Relaxed crystal structures

Fe3GaSi2 (P6/mmm), relaxed in r2SCAN:
{"group": "P6/mmm", "cell": {"a": 4.914, "c": 3.874}, "sites": [["Fe", "3f", 0.5, 0, 0], ["Ga", "1a", 0, 0, 0], ["Si", "2d", "1/3", "2/3", 0.5]]}

Fe3GaSi2 (P-3m1), relaxed in r2SCAN:
{"group": "P-3m1", "cell": {"a": 3.905, "c": 4.817}, "sites": [["Fe", "1b", 0, 0, 0.5], ["Fe", "2d", "1/3", "2/3", 0.1782], ["Ga", "1a", 0, 0, 0], ["Si", "2d", "1/3", "2/3", 0.6682]]}

MnFe2Ga3 (Cmmm), relaxed in r2SCAN:
{"group": "Cmmm", "cell": {"a": 3.744, "b": 11.332, "c": 3.743}, "sites": [["Mn", "2a", 0, 0, 0], ["Fe", "4i", 0, 0.3296, 0], ["Ga", "2c", 0.5, 0, 0.5], ["Ga", "4j", 0, 0.167, 0.5]]}

Fe6Ga2Al (P-3m1), relaxed in r2SCAN:
{"group": "P-3m1", "cell": {"a": 4.15, "c": 7.489}, "sites": [["Al", "1a", 0, 0, 0], ["Fe", "2d", "1/3", "2/3", 0.0924], ["Ga", "2d", "1/3", "2/3", 0.7592], ["Fe", "2c", 0, 0, 0.3432], ["Fe", "2d", "1/3", "2/3", 0.4263]]}

Mn4Fe2Ga3 (I4/mmm), relaxed in r2SCAN:
{"group": "I4/mmm", "cell": {"a": 2.932, "c": 28.395}, "sites": [["Ga", "2a", 0, 0, 0], ["Mn", "4e", 0, 0, 0.4416], ["Ga", "4e", 0, 0, 0.1182], ["Mn", "4e", 0, 0, 0.3257], ["Fe", "4e", 0, 0, 0.2264]]}

Fe3Co3Ga2B (P-62m), relaxed in r2SCAN:
{"group": "P-62m", "cell": {"a": 6.351, "c": 2.903}, "sites": [["Co", "3f", 0.235, 0, 0], ["Fe", "3g", 0.6301, 0, 0.5], ["Ga", "2c", "1/3", "2/3", 0], ["B", "1b", 0, 0, 0.5]]}

MnFe2Ga3 (P4/mmm), relaxed in r2SCAN:
{"group": "P4/mmm", "cell": {"a": 3.159, "c": 8.127}, "sites": [["Mn", "1a", 0, 0, 0], ["Ga", "2h", 0.5, 0.5, 0.1759], ["Fe", "2g", 0, 0, 0.3398], ["Ga", "1d", 0.5, 0.5, 0.5]]}
